Relaxed crystal structures

Pd5GeP (P4/mmm), relaxed in r2SCAN:
{"group": "P4/mmm", "cell": {"a": 3.899, "c": 6.858}, "sites": [["Pd", "4i", 0, 0.5, 0.293], ["Pd", "1a", 0, 0, 0], ["Ge", "1c", 0.5, 0.5, 0], ["P", "1b", 0, 0, 0.5]]}

Pd6Si2P (P-6), relaxed in r2SCAN:
{"group": "P-6", "cell": {"a": 6.435, "c": 3.566}, "sites": [["Pd", "3j", 0.2564, -0.0176, 0], ["Pd", "3k", 0.6219, 0.0291, 0.5], ["P", "1c", "1/3", "2/3", 0], ["Si", "1e", "2/3", "1/3", 0], ["Si", "1b", 0, 0, 0.5]]}

Pd6GeSiP (P-6), relaxed in r2SCAN:
{"group": "P-6", "cell": {"a": 6.483, "c": 3.575}, "sites": [["Pd", "3j", 0.255, -0.0147, 0], ["Pd", "3k", 0.6122, 0.0058, 0.5], ["P", "1c", "1/3", "2/3", 0], ["Ge", "1e", "2/3", "1/3", 0], ["Si", "1b", 0, 0, 0.5]]}

Pd6GeSbP (P-6), relaxed in r2SCAN:
{"group": "P-6", "cell": {"a": 6.861, "c": 3.436}, "sites": [["Pd", "3j", 0.2499, 0.0034, 0], ["Pd", "3k", 0.6129, 0.025, 0.5], ["Sb", "1c", "1/3", "2/3", 0], ["Ge", "1e", "2/3", "1/3", 0], ["P", "1b", 0, 0, 0.5]]}

SrPd3P (P4/nmm), relaxed in r2SCAN:
{"group": "P4/nmm", "origin": 1, "cell": {"a": 5.936, "c": 5.275}, "sites": [["Sr", "2a", 0, 0, 0], ["Pd", "4e", 0.25, 0.25, 0.5], ["Pd", "2c", 0, 0.5, 0.1487], ["P", "2c", 0, 0.5, 0.7143]]}
